Relaxed structures from a DFT study of these cases:
- a Si dangling bond (backed by three C) with added F near the interface of SiO2 on the polar faces of 4H-SiC (model 3)
- a Si dangling bond (backed by three C) near the interface of SiO2 on the polar faces of 4H-SiC (model 3)

They can include metastable forms and reference structures, such as a clean host or a free molecule. Learned potentials proposed many of the starting structures, and made any amorphous part.

A periodic cell (C91FH8O62Si119, charge +1), relaxed in r2SCAN:
281
Lattice="11.0972 0 0 -0.4268 11.089 0 -0.2774 0.1456 26.3739" pbc="T T T"
C 8.052 0.794 0.647
C 4.144 4.5 0.586
C 3.295 7.488 0.572
C 0.06 0.059 0.722
C 5.05 1.529 0.677
C 1.981 2.187 0.726
C 10.153 3.014 0.694
C 7.154 3.768 0.654
C 1.177 5.224 0.718
C 6.332 6.714 0.735
C 5.527 9.65 0.655
C 9.321 5.972 0.76
C 0.355 8.179 0.764
C 8.53 8.991 0.787
C 2.435 10.414 0.819
Si 9.793 1.267 1.242
Si 3.736 2.756 1.206
Si 2.887 5.743 1.238
Si 6.758 2.031 1.281
Si 0.749 3.5 1.302
Si 8.873 4.244 1.278
Si 5.87 4.986 1.276
Si -0.081 6.461 1.333
Si 8.052 7.214 1.3
Si 5.031 7.945 1.274
Si 2.05 8.661 1.348
Si 7.193 10.19 1.34
Si 4.209 10.888 1.257
Si 10.25 9.454 1.372
Si 1.645 0.548 1.594
C 3.743 2.763 3.144
C 9.75 1.28 3.176
C 6.747 2.026 3.178
C 0.771 3.499 3.202
C 8.887 4.237 3.177
C 5.886 4.986 3.179
C 2.904 5.731 3.158
C -0.071 6.464 3.222
C 8.044 7.231 3.19
C 5.03 7.944 3.179
C 2.061 8.669 3.241
C 7.185 10.168 3.218
C 4.188 10.892 3.18
C 10.2 9.435 3.254
C 1.635 0.548 3.389
Si 6.32 0.301 3.824
Si 8.461 2.514 3.805
Si 5.455 3.255 3.787
Si 2.478 4.002 3.8
Si 10.596 4.74 3.823
Si 7.624 5.488 3.775
Si 4.599 6.22 3.802
Si 1.634 6.948 3.846
Si 9.755 7.707 3.839
Si 6.745 8.437 3.817
Si 3.763 9.174 3.839
Si 8.9 10.657 3.845
Si 3.364 1.051 3.863
Si 0.33 1.795 3.881
Si 0.79 9.889 3.918
C 6.317 0.3 5.724
C 8.457 2.519 5.715
C 5.457 3.262 5.708
C 2.477 3.996 5.716
C 10.613 4.744 5.724
C 7.659 5.499 5.669
C 4.602 6.213 5.721
C 1.638 6.951 5.749
C 9.759 7.711 5.732
C 6.742 8.43 5.719
C 3.761 9.176 5.743
C 8.886 10.65 5.745
C 3.348 1.051 5.76
C 0.336 1.786 5.77
C 0.786 9.901 5.797
Si 5.943 5.004 6.195
Si 6.742 2.026 6.327
Si 8.918 4.245 6.317
Si 8.057 7.231 6.324
Si 1.625 0.549 6.385
Si 9.727 1.284 6.366
Si 3.745 2.78 6.356
Si 0.776 3.508 6.369
Si 2.892 5.705 6.364
Si -0.074 6.473 6.36
Si 5.033 7.938 6.351
Si 2.064 8.669 6.397
Si 10.169 9.426 6.39
Si 7.172 10.154 6.35
Si 4.188 10.898 6.37
C 6.384 5.138 7.999
C 9.717 1.276 8.248
C 6.72 2.039 8.216
C 8.983 4.25 8.206
C 8.109 7.282 8.213
C 5.021 7.91 8.246
C 7.159 10.145 8.243
C 1.592 0.517 8.284
C 3.669 2.72 8.256
C 0.775 3.497 8.273
C 2.783 5.715 8.272
C -0.103 6.5 8.257
C 2.054 8.662 8.293
C 10.171 9.436 8.286
C 4.168 10.897 8.259
Si 7.327 3.72 8.799
F 5.147 4.859 8.848
Si 6.449 6.841 8.83
Si 10.984 0.049 8.927
Si 8.004 0.782 8.854
Si 4.995 1.543 8.889
Si 1.985 2.205 8.926
Si 10.18 2.984 8.872
Si 1.088 5.254 8.919
Si 9.319 6.003 8.871
Si 3.303 7.413 8.94
Si 0.337 8.206 8.943
Si 8.484 8.96 8.911
Si 5.443 9.657 8.879
Si 2.461 10.388 8.918
Si 3.622 4.329 9.095
C 7.976 0.767 10.725
C 7.127 3.76 10.652
C 6.296 6.698 10.7
C 4.96 1.535 10.769
C 1.996 2.257 10.84
C 10.118 2.986 10.75
C 1.119 5.237 10.826
C 9.29 5.984 10.754
C 3.272 7.408 10.848
C 8.435 8.902 10.824
C 5.42 9.641 10.762
C 2.433 10.394 10.814
C 10.527 11.142 10.84
C 3.992 4.441 10.902
C 0.315 8.204 10.866
Si 6.695 2.02 11.275
Si 8.851 4.25 11.305
Si 5.81 4.97 11.281
Si 9.639 1.284 11.429
Si 0.698 3.503 11.433
Si 7.997 7.153 11.431
Si 5.001 7.907 11.385
Si 7.132 10.133 11.386
Si 4.148 10.88 11.399
Si 1.571 0.532 11.458
Si -0.128 6.482 11.479
Si 2.026 8.688 11.505
Si 10.124 9.429 11.523
Si 3.696 2.726 11.55
Si 2.788 5.706 11.559
C 6.687 2.001 13.082
C 8.873 4.255 13.124
C 5.812 4.978 13.097
C 1.574 0.576 13.337
C 0.676 3.512 13.309
C 5.003 7.874 13.258
C 7.112 10.109 13.257
C 4.163 10.877 13.281
C 9.581 1.297 13.35
C -0.1 6.488 13.395
C 7.991 7.107 13.353
C 2.052 8.717 13.439
C 3.753 2.758 13.5
C 2.817 5.679 13.494
C 10.122 9.454 13.482
Si 6.298 0.334 13.771
Si 6.71 8.353 13.845
Si 0.205 1.785 13.856
Si 8.252 2.655 13.857
Si 5.615 3.295 13.892
Si 10.477 4.758 13.9
Si 7.496 5.264 13.867
Si 4.604 6.136 13.874
Si 3.328 1.001 13.954
Si 9.674 7.681 14.025
Si 3.829 9.153 13.969
Si 8.747 10.659 14.003
Si 2.346 3.903 14.087
Si 1.606 7.004 14.075
Si 0.771 9.983 14.087
C 7.127 3.736 15.098
O 6.426 0.568 15.383
O 0.046 1.845 15.466
O 10.173 4.822 15.525
O 4.87 5.932 15.474
H 9.644 7.648 15.506
O 6.681 8.257 15.468
O 3.388 0.805 15.569
O 4.201 9.129 15.596
O 8.426 10.676 15.633
O 1.999 3.614 15.708
O 1.705 7.224 15.704
O 0.967 10.226 15.73
H 7.131 3.74 16.183
Si 0.957 2.62 16.549
Si 5.526 8.744 16.5
Si 7.081 11.11 16.457
Si 2.355 0.14 16.622
Si 10.477 4.87 17.117
Si 4.701 6.04 17.075
Si 1.835 6.743 17.249
O 6.266 9.959 17.277
O 1.653 1.418 17.358
O 7.889 1.21 17.459
O -0.066 3.401 17.524
O 0.581 5.827 17.515
O 3.159 5.862 17.454
O 5.193 7.529 17.51
O 5.498 4.858 17.805
O 2.691 10.503 17.827
O 9.293 5.502 18.023
O 1.816 7.824 18.446
Si 7.596 1.667 18.962
O 7.031 3.179 19.012
Si 5.715 4.095 19.215
O 10.493 7.64 19.433
Si 2.571 10.516 19.445
Si 9.611 6.262 19.452
O 4.458 3.16 19.626
O 6.531 0.672 19.687
Si 0.894 8.204 19.74
O 8.996 1.61 19.772
O 3.833 9.608 19.921
O 1.149 9.814 19.859
O 8.165 6.665 20.026
O 3.061 0.926 20.07
O 10.417 5.155 20.34
O 5.966 5.208 20.357
O 5.871 7.862 20.509
Si 3.847 2.167 20.766
Si 6.759 6.545 20.799
Si 4.774 8.927 21.045
O 1.338 7.604 21.188
Si 6.284 0.59 21.302
Si 9.058 1.687 21.38
O 5.034 1.537 21.675
O 2.922 3.037 21.76
O 9.41 3.184 21.832
Si 10.357 4.487 21.81
O 5.582 10.15 21.758
O 10.146 0.663 21.983
O 7.615 1.217 21.981
O 3.805 8.124 22.05
O 2.8 5.689 22.091
Si 2.465 7.264 22.3
O 0.694 4.137 22.442
O 7.096 6.39 22.38
Si 2.297 4.245 22.621
O 9.647 5.572 22.754
O 8.759 9.64 23.233
Si 8.264 6.005 23.418
Si 9.524 11.059 23.42
O 2.02 7.586 23.866
O -0.103 11.018 24.091
O 2.713 4.189 24.206
O 8.684 7.283 24.297
O 9.056 0.833 24.448
Si 8.079 8.748 24.398
O 7.79 4.919 24.491
O 6.472 8.623 24.508
O 7.165 2.434 24.643
O 5.295 4.129 24.588
O 5.977 11.109 24.648
O 4.101 6.408 24.743
O 3.976 9.114 24.672
Si 3.187 7.732 25.033
Si 3.934 4.824 25.085
Si 7.616 0.995 25.163
Si 6.776 3.88 25.171
Si 5.403 9.679 25.168
Si 0.847 0.394 25.535
O 1.39 1.968 25.681
O 8.565 9.453 25.766
O 1.769 10.549 25.769
H 4.779 1.656 25.951
H 9.915 3.177 25.969
H 0.85 5.363 25.992
H 9.083 6.136 26.045
H 6.065 6.856 26.013
H 0.082 8.337 26.039

A periodic cell (C91FH8O62Si119, charge -1), relaxed in r2SCAN:
281
Lattice="11.0972 0 0 -0.4268 11.089 0 -0.2774 0.1456 26.3739" pbc="T T T"
C 8.035 0.785 0.643
C 4.124 4.5 0.587
C 3.273 7.49 0.569
C 5.512 9.652 0.648
C 0.039 0.051 0.729
C 5.029 1.526 0.672
C 1.958 2.185 0.726
C 10.122 3.01 0.696
C 7.134 3.765 0.655
C 1.152 5.224 0.718
C 6.314 6.712 0.735
C 9.297 5.967 0.776
C 0.334 8.174 0.778
C 8.512 8.985 0.804
C 2.417 10.411 0.825
Si 3.715 2.752 1.218
Si 9.772 1.263 1.257
Si 6.741 2.023 1.285
Si 0.717 3.497 1.303
Si 8.848 4.241 1.306
Si 5.852 4.985 1.29
Si 2.862 5.742 1.25
Si 8.03 7.205 1.33
Si 5.016 7.95 1.276
Si 4.19 10.888 1.267
Si -0.105 6.456 1.357
Si 2.03 8.66 1.365
Si 10.231 9.446 1.397
Si 7.176 10.186 1.353
Si 1.626 0.548 1.604
C 3.721 2.76 3.139
C 9.73 1.272 3.18
C 6.737 2.012 3.159
C 0.731 3.494 3.184
C 8.852 4.234 3.197
C 5.86 4.982 3.171
C 2.882 5.733 3.153
C -0.099 6.459 3.237
C 8.017 7.217 3.213
C 5.013 7.955 3.158
C 2.041 8.668 3.247
C 7.168 10.163 3.222
C 4.171 10.89 3.18
C 10.178 9.425 3.271
C 1.614 0.544 3.392
Si 6.304 0.298 3.835
Si 8.44 2.506 3.822
Si 5.45 3.243 3.791
Si 2.438 3.995 3.796
Si 10.562 4.733 3.846
Si 7.576 5.474 3.828
Si 4.588 6.234 3.802
Si 6.723 8.433 3.835
Si 3.746 9.172 3.848
Si 3.345 1.05 3.876
Si 0.31 1.794 3.891
Si 1.61 6.944 3.864
Si 9.726 7.694 3.872
Si 0.769 9.887 3.937
Si 8.88 10.652 3.863
C 6.308 0.282 5.731
C 8.449 2.505 5.724
C 5.495 3.204 5.652
C 2.389 3.978 5.659
C 10.563 4.739 5.743
C 7.59 5.478 5.72
C 4.605 6.287 5.659
C 6.731 8.433 5.731
C 3.74 9.183 5.746
C 3.328 1.034 5.759
C 0.315 1.778 5.773
C 1.601 6.96 5.752
C 9.719 7.696 5.762
C 0.76 9.902 5.81
C 8.871 10.645 5.756
Si 6.735 2.011 6.335
Si 5.87 4.985 6.345
Si 1.613 0.554 6.399
Si 9.717 1.28 6.378
Si 3.74 2.772 6.364
Si 0.746 3.509 6.368
Si 8.862 4.242 6.351
Si 2.886 5.721 6.368
Si -0.096 6.463 6.383
Si 8.008 7.198 6.363
Si 5.019 7.948 6.356
Si 2.042 8.67 6.404
Si 10.145 9.413 6.406
Si 7.161 10.144 6.365
Si 4.172 10.896 6.378
F 4.162 4.492 7.011
C 6.722 2.018 8.233
C 8.888 4.241 8.24
C 1.595 0.546 8.299
C 9.718 1.277 8.259
C 3.716 2.687 8.313
C 0.77 3.512 8.274
C 5.953 5.008 8.299
C 2.826 5.778 8.33
C -0.103 6.477 8.28
C 8.021 7.213 8.252
C 5.012 7.925 8.261
C 2.032 8.687 8.3
C 10.145 9.419 8.301
C 7.16 10.139 8.258
C 4.169 10.876 8.267
Si 10.988 0.053 8.928
Si 8.007 0.783 8.862
Si 5.005 1.514 8.89
Si 2.036 2.264 8.935
Si 10.159 3.002 8.873
Si 7.179 3.753 8.854
Si 4.154 4.486 8.898
Si 1.166 5.248 8.929
Si 9.295 5.979 8.88
Si 6.327 6.716 8.886
Si 3.296 7.451 8.939
Si 0.33 8.195 8.943
Si 8.448 8.916 8.918
Si 5.446 9.644 8.883
Si 2.457 10.405 8.916
C 8.005 0.766 10.742
C 7.168 3.744 10.723
C -0.113 0.061 10.848
C 5.004 1.526 10.78
C 2.037 2.284 10.85
C 10.15 2.99 10.762
C 4.145 4.488 10.809
C 1.166 5.237 10.836
C 9.314 5.981 10.775
C 6.319 6.721 10.771
C 8.457 8.903 10.841
C 5.444 9.648 10.777
C 2.455 10.407 10.82
C 3.301 7.441 10.856
C 0.337 8.207 10.873
Si 6.727 2.016 11.301
Si 8.882 4.242 11.322
Si 5.875 4.983 11.317
Si 9.668 1.29 11.43
Si 0.737 3.512 11.428
Si 8.023 7.159 11.447
Si 5.024 7.921 11.407
Si 7.155 10.136 11.392
Si 4.173 10.888 11.402
Si 1.605 0.557 11.45
Si 3.761 2.777 11.475
Si 2.871 5.701 11.483
Si -0.09 6.477 11.473
Si 2.05 8.698 11.503
Si 10.15 9.435 11.519
C 6.721 1.996 13.115
C 8.91 4.256 13.149
C 5.861 4.989 13.141
C 1.606 0.587 13.339
C 0.709 3.518 13.313
C 5.029 7.886 13.286
C 7.141 10.111 13.274
C 4.19 10.881 13.291
C 9.615 1.3 13.363
C -0.064 6.491 13.399
C 8.03 7.114 13.382
C 2.079 8.724 13.448
C 3.793 2.781 13.469
C 2.864 5.679 13.456
C 10.155 9.462 13.491
Si 6.322 0.333 13.784
Si 3.361 1.025 13.93
Si 0.24 1.795 13.855
Si 8.288 2.655 13.875
Si 5.65 3.302 13.905
Si 10.517 4.763 13.898
Si 7.54 5.268 13.897
Si 4.634 6.141 13.874
Si 6.742 8.355 13.859
Si 1.649 6.996 14.047
Si 9.716 7.687 14.031
Si 3.854 9.162 13.981
Si 8.779 10.663 14.006
Si 2.39 3.916 14.057
Si 0.805 9.994 14.081
C 7.17 3.731 15.128
O 6.435 0.543 15.406
O 0.091 1.86 15.472
O 10.222 4.834 15.535
O 4.853 5.948 15.492
H 9.706 7.658 15.516
O 6.706 8.261 15.489
O 3.421 0.845 15.558
O 4.22 9.143 15.621
O 8.457 10.68 15.647
O 2.048 3.639 15.699
O 1.761 7.189 15.693
O 1.008 10.242 15.734
H 7.176 3.725 16.213
Si 1.012 2.644 16.536
Si 5.548 8.748 16.51
Si 7.106 11.099 16.462
Si 2.396 0.167 16.605
Si 10.518 4.878 17.117
Si 4.713 6.05 17.085
Si 1.864 6.75 17.243
O 6.301 9.951 17.303
O 1.703 1.444 17.358
O 7.904 1.204 17.47
O -0.003 3.421 17.532
O 0.596 5.859 17.542
O 3.181 5.872 17.514
O 5.214 7.534 17.529
O 5.517 4.862 17.808
O 2.728 10.53 17.821
O 9.321 5.491 18.03
O 1.83 7.857 18.424
Si 7.605 1.665 18.965
O 7.046 3.18 19.025
Si 5.731 4.101 19.213
Si 9.632 6.266 19.448
O 10.509 7.649 19.433
Si 2.588 10.528 19.431
O 4.475 3.166 19.631
O 6.531 0.681 19.694
Si 0.913 8.219 19.722
O 9.002 1.601 19.782
O 1.161 9.83 19.845
O 3.84 9.613 19.923
O 8.183 6.67 20.019
O 3.074 0.933 20.073
O 5.981 5.216 20.354
O 10.432 5.167 20.353
O 5.892 7.872 20.509
Si 3.855 2.176 20.767
Si 6.777 6.552 20.794
Si 4.785 8.929 21.043
O 1.362 7.62 21.17
Si 6.285 0.598 21.308
Si 9.062 1.684 21.389
O 5.035 1.544 21.683
O 2.924 3.046 21.753
O 9.42 3.184 21.828
Si 10.362 4.49 21.818
O 5.586 10.156 21.757
O 10.138 0.651 21.993
O 7.613 1.23 21.983
O 3.823 8.115 22.041
O 2.793 5.693 22.084
Si 2.472 7.27 22.298
O 0.698 4.133 22.445
O 7.109 6.389 22.373
Si 2.3 4.249 22.627
O 9.649 5.569 22.764
O 8.742 9.633 23.241
Si 8.262 5.998 23.428
Si 9.508 11.051 23.436
O 2.014 7.599 23.851
O -0.121 11.007 24.102
O 2.714 4.186 24.203
O 8.674 7.28 24.3
O 9.034 0.837 24.441
Si 8.06 8.742 24.412
O 7.784 4.9 24.48
O 6.453 8.617 24.499
O 7.138 2.428 24.641
O 5.288 4.146 24.585
O 5.969 11.102 24.632
O 4.075 6.41 24.736
O 3.965 9.113 24.661
Si 3.17 7.737 25.045
Si 3.925 4.828 25.102
Si 7.596 0.992 25.172
Si 6.762 3.876 25.184
Si 5.389 9.678 25.173
Si 0.826 0.384 25.553
O 1.366 1.958 25.677
O 8.542 9.442 25.775
O 1.75 10.54 25.771
H 4.755 1.651 25.947
H 9.862 3.174 25.971
H 0.818 5.375 25.993
H 6.062 6.854 26.014
H 9.059 6.127 26.062
H 0.056 8.332 26.054

A periodic cell (C91FH8O62Si119, charge +1), relaxed in HSE06:
281
Lattice="11.0972 0 0 -0.4268 11.089 0 -0.2774 0.1456 26.3739" pbc="T T T"
C 4.138 4.497 0.608
C 3.295 7.486 0.59
C 0.059 0.061 0.745
C 8.052 0.794 0.671
C 5.048 1.529 0.703
C 1.978 2.185 0.745
C 10.153 3.015 0.719
C 7.15 3.768 0.677
C 1.175 5.224 0.742
C 5.526 9.65 0.681
C 9.318 5.973 0.781
C 6.33 6.714 0.76
C 0.355 8.178 0.787
C 8.533 8.988 0.803
C 2.431 10.416 0.831
Si 3.733 2.754 1.232
Si 9.792 1.268 1.267
Si 6.757 2.031 1.304
Si 0.748 3.499 1.328
Si 8.871 4.245 1.299
Si 5.865 4.985 1.297
Si 2.885 5.743 1.26
Si 8.051 7.214 1.327
Si 5.029 7.945 1.296
Si 4.206 10.888 1.279
Si -0.083 6.461 1.355
Si 2.051 8.662 1.367
Si 10.25 9.453 1.395
Si 7.195 10.188 1.359
Si 1.645 0.548 1.617
C 9.75 1.28 3.195
C 6.747 2.026 3.198
C 3.742 2.764 3.164
C 0.771 3.499 3.223
C 8.886 4.237 3.195
C 5.885 4.986 3.198
C 2.904 5.732 3.176
C -0.072 6.465 3.241
C 8.043 7.231 3.211
C 5.029 7.945 3.198
C 7.186 10.168 3.235
C 4.188 10.892 3.198
C 2.062 8.669 3.257
C 10.201 9.436 3.273
C 1.635 0.548 3.411
Si 6.32 0.301 3.838
Si 8.461 2.514 3.821
Si 5.454 3.255 3.804
Si 2.478 4.003 3.817
Si 10.595 4.74 3.839
Si 7.624 5.488 3.791
Si 4.598 6.221 3.818
Si 6.744 8.437 3.832
Si 3.365 1.051 3.88
Si 0.33 1.796 3.898
Si 1.634 6.948 3.861
Si 9.755 7.707 3.854
Si 3.763 9.174 3.855
Si 0.79 9.889 3.934
Si 8.9 10.657 3.861
C 6.317 0.3 5.736
C 8.457 2.52 5.726
C 5.457 3.263 5.721
C 2.478 3.998 5.728
C 10.614 4.745 5.736
C 7.659 5.499 5.68
C 4.603 6.214 5.733
C 9.759 7.712 5.744
C 6.742 8.431 5.731
C 3.348 1.051 5.773
C 0.337 1.787 5.783
C 1.639 6.952 5.76
C 3.761 9.177 5.754
C 0.787 9.901 5.81
C 8.887 10.65 5.757
Si 5.946 5.005 6.203
Si 6.742 2.026 6.335
Si 8.919 4.246 6.324
Si 8.057 7.23 6.332
Si 1.625 0.549 6.393
Si 9.728 1.285 6.374
Si 3.744 2.78 6.365
Si 0.778 3.51 6.378
Si 2.893 5.707 6.372
Si -0.073 6.475 6.367
Si 5.033 7.939 6.359
Si 2.064 8.669 6.406
Si 10.169 9.426 6.399
Si 7.173 10.154 6.358
Si 4.189 10.899 6.379
C 6.37 5.135 8.013
C 6.721 2.041 8.221
C 8.99 4.251 8.21
C 8.108 7.28 8.217
C 7.16 10.145 8.248
C 1.592 0.516 8.29
C 9.719 1.277 8.252
C 3.664 2.717 8.261
C 0.781 3.498 8.279
C 2.789 5.718 8.277
C -0.101 6.502 8.261
C 5.021 7.913 8.251
C 2.056 8.663 8.299
C 10.171 9.436 8.291
C 4.169 10.898 8.264
Si 7.336 3.721 8.798
F 5.164 4.814 8.838
Si 6.447 6.842 8.831
Si 10.984 0.049 8.931
Si 8.006 0.783 8.854
Si 4.995 1.544 8.89
Si 1.986 2.203 8.929
Si 10.185 2.985 8.873
Si 1.09 5.256 8.922
Si 9.321 6.004 8.871
Si 3.304 7.416 8.944
Si 0.339 8.208 8.946
Si 8.484 8.959 8.913
Si 5.444 9.659 8.88
Si 2.462 10.389 8.921
Si 3.619 4.328 9.097
C 7.132 3.762 10.648
C 7.98 0.767 10.721
C 10.122 2.986 10.747
C 6.297 6.699 10.696
C 4.961 1.537 10.766
C 2 2.26 10.839
C 1.123 5.239 10.824
C 9.295 5.986 10.75
C 3.274 7.41 10.848
C 8.438 8.902 10.822
C 5.423 9.642 10.761
C 2.436 10.397 10.813
C 10.53 11.144 10.839
C 3.995 4.444 10.898
C 0.319 8.207 10.865
Si 6.698 2.021 11.264
Si 8.856 4.251 11.297
Si 5.812 4.971 11.271
Si 9.641 1.287 11.425
Si 0.701 3.505 11.427
Si 7.999 7.152 11.425
Si 5.003 7.908 11.379
Si 7.135 10.135 11.379
Si 4.151 10.883 11.396
Si 1.573 0.535 11.453
Si 3.7 2.728 11.547
Si -0.124 6.484 11.475
Si 2.029 8.69 11.504
Si 10.126 9.431 11.519
Si 2.791 5.709 11.557
C 6.69 2.001 13.069
C 8.88 4.258 13.114
C 5.814 4.98 13.083
C 5.007 7.873 13.248
C 7.117 10.109 13.247
C 1.577 0.581 13.33
C 9.581 1.302 13.343
C 0.679 3.517 13.301
C 7.994 7.103 13.341
C 4.168 10.879 13.275
C -0.095 6.493 13.387
C 2.057 8.721 13.434
C 3.761 2.761 13.493
C 2.819 5.682 13.488
C 10.126 9.458 13.472
Si 6.305 0.335 13.761
Si 0.207 1.791 13.845
Si 8.253 2.659 13.841
Si 7.499 5.263 13.849
Si 6.716 8.352 13.829
Si 3.331 1.003 13.946
Si 5.621 3.297 13.875
Si 10.481 4.764 13.894
Si 4.608 6.136 13.863
Si 9.676 7.683 14.011
Si 3.837 9.155 13.96
Si 8.751 10.661 13.991
Si 2.35 3.904 14.074
Si 1.609 7.009 14.069
Si 0.776 9.988 14.078
C 7.13 3.738 15.074
O 6.442 0.572 15.369
O 6.696 8.252 15.449
O 0.047 1.855 15.451
O 10.178 4.837 15.519
O 4.875 5.924 15.46
H 9.64 7.654 15.491
O 3.389 0.805 15.559
O 4.219 9.124 15.582
O 8.435 10.676 15.618
O 2.002 3.616 15.691
O 1.703 7.231 15.697
O 0.969 10.235 15.718
H 7.131 3.743 16.158
Si 7.092 11.107 16.442
Si 0.959 2.629 16.531
Si 5.544 8.736 16.479
Si 2.352 0.148 16.612
Si 10.487 4.881 17.109
Si 4.709 6.039 17.06
Si 1.84 6.756 17.243
O 1.652 1.429 17.338
O 6.28 9.951 17.253
O 3.168 5.885 17.442
O 7.896 1.198 17.453
O -0.059 3.412 17.507
O 0.594 5.831 17.507
O 5.217 7.522 17.487
O 5.489 4.849 17.793
O 2.678 10.517 17.826
O 9.312 5.513 18.025
O 1.814 7.829 18.445
Si 7.599 1.659 18.952
O 7.03 3.168 18.992
Si 5.721 4.092 19.201
O 10.503 7.648 19.439
Si 2.568 10.527 19.443
Si 9.614 6.277 19.453
O 4.465 3.167 19.63
O 6.532 0.673 19.678
Si 0.902 8.211 19.744
O 8.996 1.592 19.765
O 3.828 9.619 19.919
O 1.152 9.819 19.861
O 8.165 6.695 20.004
O 3.059 0.937 20.067
O 5.99 5.21 20.33
O 10.398 5.177 20.361
O 5.861 7.859 20.508
Si 3.848 2.175 20.764
Si 6.766 6.552 20.782
Si 4.772 8.933 21.038
O 1.349 7.616 21.192
Si 6.285 0.593 21.289
Si 9.062 1.671 21.372
O 5.033 1.534 21.664
O 5.588 10.154 21.741
O 2.934 3.049 21.762
O 9.437 3.162 21.81
Si 10.358 4.48 21.816
O 10.135 0.644 21.994
O 7.613 1.223 21.967
O 3.807 8.139 22.049
O 2.802 5.701 22.1
Si 2.472 7.275 22.306
O 0.703 4.145 22.431
O 7.111 6.383 22.358
Si 2.302 4.254 22.622
O 9.633 5.521 22.794
O 8.785 9.63 23.265
Si 8.251 5.994 23.423
Si 9.525 11.06 23.441
O 2.039 7.591 23.875
O -0.103 11.05 24.113
O 2.709 4.195 24.208
O 8.68 7.274 24.292
Si 8.092 8.741 24.421
O 9.044 0.817 24.465
O 7.738 4.941 24.507
O 6.487 8.639 24.535
O 5.273 4.093 24.623
O 7.181 2.44 24.668
O 3.991 9.103 24.696
O 5.968 11.117 24.683
O 4.103 6.395 24.769
Si 3.197 7.724 25.05
Si 3.923 4.814 25.105
Si 7.612 0.996 25.188
Si 6.761 3.877 25.195
Si 5.409 9.681 25.196
Si 0.847 0.405 25.562
O 1.391 1.972 25.721
O 8.58 9.421 25.797
O 1.766 10.561 25.799
H 4.777 1.656 25.979
H 9.916 3.176 25.996
H 0.848 5.36 26.018
H 6.063 6.858 26.039
H 9.074 6.141 26.065
H 0.081 8.337 26.064
